Relaxed structures: Fm-3m Ir(100) on Pm-3m BaSnO3(100)

9 cells of Ir(100) on 4 of BaSnO3(100), with [01-1] along [010]; the film is strained by +1.4% and +1.4% in the plane and −1.0% along its normal. The learned potential PET-MAD placed the film on the substrate, for up to three pairs of terminations. DFT then relaxed up to 6 Å on each side of the interface, with the rest of the substrate held and the rest of the film rigid, and the same atoms of each slab alone.

The interface (Ba20Ir63O60Sn20), relaxed in r2SCAN+rVV10:
163
Lattice="8.2465 0 0 0 8.2465 0 0 0 46.08" pbc="T T F"
O 2.059 2.06 6.938
O 6.182 2.06 6.938
O 2.059 6.183 6.938
O 6.182 6.183 6.938
Ba 0.001 4.122 7.062
Ba 4.125 4.122 7.062
Ba 0.001 8.245 7.062
Ba 4.125 8.245 7.062
O 0 2.06 8.999
Sn 2.061 2.059 8.977
O 4.123 2.06 8.999
Sn 6.184 2.059 8.977
O 2.062 4.122 8.999
O 6.185 4.122 8.999
O 0 6.183 8.999
Sn 2.061 6.183 8.977
O 4.123 6.183 8.999
Sn 6.184 6.183 8.977
O 2.062 8.245 8.999
O 6.185 8.245 8.999
O 2.061 2.062 11.048
O 6.184 2.062 11.048
O 2.061 6.185 11.048
O 6.184 6.185 11.048
Ba 4.121 4.12 11.077
Ba 8.244 4.12 11.077
Ba 4.121 8.244 11.077
Ba 8.244 8.244 11.077
O 2.062 0 13.111
O 6.185 0 13.111
O 0 2.062 13.111
Sn 2.062 2.062 13.111
O 4.123 2.062 13.111
Sn 6.185 2.062 13.111
O 2.062 4.123 13.111
O 6.185 4.123 13.111
O 0 6.185 13.111
Sn 2.062 6.185 13.111
O 4.123 6.185 13.111
Sn 6.185 6.185 13.111
Ba 0 0 15.173
Ba 4.123 0 15.173
O 2.062 2.062 15.173
O 6.185 2.062 15.173
Ba 0 4.123 15.173
Ba 4.123 4.123 15.173
O 2.062 6.185 15.173
O 6.185 6.185 15.173
O 2.062 0 17.235
O 6.185 0 17.235
O 0 2.062 17.235
Sn 2.062 2.062 17.235
O 4.123 2.062 17.235
Sn 6.185 2.062 17.235
O 2.062 4.123 17.235
O 6.185 4.123 17.235
O 0 6.185 17.235
Sn 2.062 6.185 17.235
O 4.123 6.185 17.235
Sn 6.185 6.185 17.235
Ba 0 0 19.296
Ba 4.123 0 19.296
O 2.062 2.062 19.296
O 6.185 2.062 19.296
Ba 0 4.123 19.296
Ba 4.123 4.123 19.296
O 2.062 6.185 19.296
O 6.185 6.185 19.296
O 4.123 2.034 21.278
O 2.07 4.121 21.3
O 6.178 4.121 21.3
O 4.123 6.205 21.292
O 2.039 0.001 21.37
O 6.209 0.001 21.369
O 0 2.08 21.397
Sn 2.08 2.082 21.369
Sn 6.167 2.082 21.369
O 0.001 6.166 21.366
Sn 2.074 6.164 21.356
Sn 6.173 6.164 21.356
Ba 0 8.233 23.263
Ba 4.124 8.23 23.288
Ba 0 4.132 23.384
O 2.233 6.008 23.433
O 6.015 6.009 23.433
O 2.293 2.244 23.465
O 5.955 2.244 23.465
Ba 4.124 4.143 23.506
O 0 2.016 24.901
O 0 6.234 24.943
O 2.188 0.012 24.964
O 6.06 0.012 24.965
Sn 1.911 1.942 25.49
Sn 6.336 1.943 25.49
Sn 1.95 6.31 25.466
Sn 6.298 6.311 25.466
O 1.843 4.094 25.773
O 6.405 4.095 25.773
O 4.124 6.136 25.777
O 4.125 2.364 26.173
Ir 4.125 1.072 27.849
Ir 4.125 3.814 27.84
Ir 1.402 3.911 27.794
Ir 6.848 3.911 27.794
Ir 4.125 6.589 27.814
Ir 1.383 1.116 27.958
Ir 6.867 1.116 27.958
Ir 1.387 6.617 28.001
Ir 6.863 6.617 28.001
Ir 0.002 2.531 29.667
Ir 2.741 2.505 29.723
Ir 5.509 2.505 29.724
Ir 0.002 5.195 29.704
Ir 2.779 5.205 29.708
Ir 5.471 5.205 29.708
Ir 2.789 7.993 29.704
Ir 5.461 7.993 29.704
Ir 0.002 8.001 29.753
Ir 1.385 1.12 31.623
Ir 4.125 1.123 31.625
Ir 6.865 1.121 31.623
Ir 1.384 3.864 31.622
Ir 4.125 3.859 31.631
Ir 6.866 3.864 31.622
Ir 1.376 6.601 31.624
Ir 4.125 6.597 31.622
Ir 6.874 6.601 31.624
Ir 0.001 2.486 33.533
Ir 2.75 2.486 33.533
Ir 5.499 2.486 33.533
Ir 0.001 5.235 33.533
Ir 2.75 5.235 33.533
Ir 5.499 5.235 33.533
Ir 0.001 7.984 33.533
Ir 2.75 7.984 33.533
Ir 5.499 7.984 33.533
Ir 1.377 1.111 35.445
Ir 4.126 1.111 35.445
Ir 6.875 1.111 35.445
Ir 1.377 3.86 35.445
Ir 4.126 3.86 35.445
Ir 6.875 3.86 35.445
Ir 1.377 6.609 35.445
Ir 4.126 6.609 35.445
Ir 6.875 6.609 35.445
Ir 0.004 2.483 37.356
Ir 2.753 2.483 37.356
Ir 5.502 2.483 37.356
Ir 0.004 5.232 37.356
Ir 2.753 5.232 37.356
Ir 5.502 5.232 37.356
Ir 0.004 7.981 37.356
Ir 2.753 7.981 37.356
Ir 5.502 7.981 37.356
Ir 1.381 1.106 39.15
Ir 4.13 1.106 39.15
Ir 6.878 1.106 39.15
Ir 1.381 3.855 39.15
Ir 4.13 3.855 39.15
Ir 6.878 3.855 39.15
Ir 1.381 6.604 39.15
Ir 4.13 6.604 39.15
Ir 6.878 6.604 39.15

The strained slab of Fm-3m Ir(100) alone (Ir63), relaxed in r2SCAN+rVV10:
63
Lattice="8.2465 0 0 0 8.2465 0 0 0 25.6" pbc="T T F"
Ir 1.377 1.098 7.173
Ir 4.125 1.098 7.173
Ir 6.874 1.098 7.173
Ir 1.377 3.847 7.173
Ir 4.125 3.847 7.173
Ir 6.874 3.847 7.173
Ir 1.377 6.596 7.173
Ir 4.125 6.596 7.173
Ir 6.874 6.596 7.173
Ir 0.002 2.473 8.979
Ir 2.751 2.473 8.979
Ir 5.5 2.473 8.979
Ir 0.002 5.222 8.979
Ir 2.751 5.222 8.979
Ir 5.5 5.222 8.979
Ir 0.002 7.971 8.979
Ir 2.751 7.971 8.979
Ir 5.5 7.971 8.979
Ir 1.377 1.098 10.884
Ir 4.125 1.098 10.884
Ir 6.874 1.098 10.884
Ir 1.377 3.847 10.884
Ir 4.125 3.847 10.884
Ir 6.874 3.847 10.884
Ir 1.377 6.596 10.884
Ir 4.125 6.596 10.884
Ir 6.874 6.596 10.884
Ir 0.002 2.473 12.799
Ir 2.75 2.473 12.799
Ir 5.499 2.473 12.799
Ir 0.002 5.222 12.799
Ir 2.75 5.222 12.799
Ir 5.499 5.222 12.799
Ir 0.002 7.971 12.799
Ir 2.75 7.971 12.799
Ir 5.499 7.971 12.799
Ir 1.377 1.098 14.711
Ir 4.126 1.098 14.711
Ir 6.875 1.098 14.711
Ir 1.377 3.847 14.711
Ir 4.126 3.847 14.711
Ir 6.875 3.847 14.711
Ir 1.377 6.596 14.711
Ir 4.126 6.596 14.711
Ir 6.875 6.596 14.711
Ir 0.004 2.47 16.622
Ir 2.753 2.47 16.622
Ir 5.502 2.47 16.622
Ir 0.004 5.219 16.622
Ir 2.753 5.219 16.622
Ir 5.502 5.219 16.622
Ir 0.004 7.968 16.622
Ir 2.753 7.968 16.622
Ir 5.502 7.968 16.622
Ir 1.381 1.093 18.416
Ir 4.13 1.093 18.416
Ir 6.879 1.093 18.416
Ir 1.381 3.842 18.416
Ir 4.13 3.842 18.416
Ir 6.879 3.842 18.416
Ir 1.381 6.591 18.416
Ir 4.13 6.591 18.416
Ir 6.879 6.591 18.416

The interface (Ba20Ir63O60Sn20), relaxed in r2SCAN+rVV10:
163
Lattice="8.2465 0 0 0 8.2465 0 0 0 46.08" pbc="T T F"
Sn 2.06 2.06 6.891
O 4.122 2.059 6.873
Sn 6.183 2.06 6.891
O 8.245 2.059 6.873
O 2.064 4.122 6.873
O 6.187 4.122 6.873
Sn 2.06 6.184 6.891
O 4.122 6.182 6.873
Sn 6.183 6.184 6.891
O 8.245 6.182 6.873
O 2.064 8.245 6.873
O 6.187 8.245 6.873
O 2.062 2.061 8.918
O 6.185 2.061 8.918
Ba 4.122 4.12 8.864
Ba 8.245 4.12 8.864
O 2.062 6.184 8.918
O 6.185 6.184 8.918
Ba 4.122 8.243 8.864
Ba 8.245 8.243 8.864
O 0.001 2.061 10.974
Sn 2.062 2.06 10.979
O 4.124 2.061 10.974
Sn 6.186 2.06 10.979
O 2.064 4.122 10.974
O 6.187 4.122 10.974
O 0.001 6.184 10.974
Sn 2.062 6.183 10.979
O 4.124 6.184 10.974
Sn 6.186 6.183 10.979
O 2.064 8.245 10.974
O 6.187 8.245 10.974
Ba 0 0 13.034
Ba 4.123 0 13.034
O 2.062 2.062 13.034
O 6.185 2.062 13.034
Ba 0 4.123 13.034
Ba 4.123 4.123 13.034
O 2.062 6.185 13.034
O 6.185 6.185 13.034
O 2.062 0 15.096
O 6.185 0 15.096
O 0 2.062 15.096
Sn 2.062 2.062 15.096
O 4.123 2.062 15.096
Sn 6.185 2.062 15.096
O 2.062 4.123 15.096
O 6.185 4.123 15.096
O 0 6.185 15.096
Sn 2.062 6.185 15.096
O 4.123 6.185 15.096
Sn 6.185 6.185 15.096
Ba 0 0 17.157
Ba 4.123 0 17.157
O 2.062 2.062 17.157
O 6.185 2.062 17.157
Ba 0 4.123 17.157
Ba 4.123 4.123 17.157
O 2.062 6.185 17.157
O 6.185 6.185 17.157
O 2.062 0 19.219
O 6.185 0 19.219
O 0 2.062 19.219
Sn 2.062 2.062 19.219
O 4.123 2.062 19.219
Sn 6.185 2.062 19.219
O 2.062 4.123 19.219
O 6.185 4.123 19.219
O 0 6.185 19.219
Sn 2.062 6.185 19.219
O 4.123 6.185 19.219
Sn 6.185 6.185 19.219
Ba 4.123 4.123 21.242
Ba 0 0 21.261
Ba 4.123 0 21.251
O 2.036 2.035 21.286
O 6.211 2.035 21.286
Ba 0 4.123 21.251
O 2.035 6.211 21.286
O 6.212 6.211 21.286
O 4.123 2.047 23.26
Sn 2.067 2.067 23.348
Sn 6.18 2.067 23.348
O 2.047 4.123 23.259
O 6.2 4.124 23.259
Sn 2.067 6.18 23.348
O 4.124 6.2 23.259
Sn 6.18 6.18 23.348
O 2.047 0 23.396
O 6.2 0 23.396
O 0.001 2.047 23.395
O 0 6.2 23.396
Ba 4.124 4.124 25.208
Ba 0.001 0 25.317
Ba 4.124 0 25.268
Ba 0.001 4.123 25.268
O 2.167 2.167 25.446
O 6.081 2.167 25.446
O 2.167 6.08 25.446
O 6.08 6.08 25.446
Ir 2.428 2.427 27.565
Ir 5.821 2.427 27.565
Ir 2.427 5.821 27.565
Ir 5.821 5.821 27.565
Ir 2.753 0.001 28.145
Ir 5.495 0.001 28.146
Ir 0.001 2.753 28.145
Ir 0.001 5.495 28.145
Ir 0 0.001 28.245
Ir 4.125 4.124 28.56
Ir 4.124 1.678 29.706
Ir 1.678 4.124 29.706
Ir 6.571 4.124 29.707
Ir 4.124 6.571 29.706
Ir 1.445 1.446 29.889
Ir 6.802 1.446 29.889
Ir 1.445 6.803 29.889
Ir 6.802 6.802 29.889
Ir 0 0.001 31.708
Ir 2.801 0.001 31.678
Ir 5.446 0.001 31.678
Ir 0 2.802 31.678
Ir 2.771 2.772 31.737
Ir 5.476 2.772 31.737
Ir 0 5.447 31.678
Ir 2.771 5.477 31.737
Ir 5.476 5.477 31.737
Ir 1.375 1.376 33.604
Ir 4.124 1.376 33.604
Ir 6.872 1.376 33.604
Ir 1.375 4.125 33.604
Ir 4.124 4.125 33.604
Ir 6.872 4.125 33.604
Ir 1.375 6.873 33.604
Ir 4.124 6.873 33.604
Ir 6.872 6.873 33.604
Ir 0.001 0.001 35.517
Ir 2.75 0.001 35.517
Ir 5.499 0.001 35.517
Ir 0.001 2.749 35.517
Ir 2.75 2.749 35.517
Ir 5.499 2.749 35.517
Ir 0.001 5.498 35.517
Ir 2.75 5.498 35.517
Ir 5.499 5.498 35.517
Ir 1.377 1.373 37.427
Ir 4.126 1.373 37.427
Ir 6.875 1.373 37.427
Ir 1.377 4.122 37.427
Ir 4.126 4.122 37.427
Ir 6.875 4.122 37.427
Ir 1.377 6.87 37.427
Ir 4.126 6.87 37.427
Ir 6.875 6.87 37.427
Ir 0.005 2.745 39.221
Ir 2.754 2.745 39.221
Ir 5.503 2.745 39.221
Ir 0.005 5.494 39.221
Ir 2.754 5.494 39.221
Ir 5.503 5.494 39.221
Ir 0.005 8.242 39.221
Ir 2.754 8.242 39.221
Ir 5.503 8.242 39.221
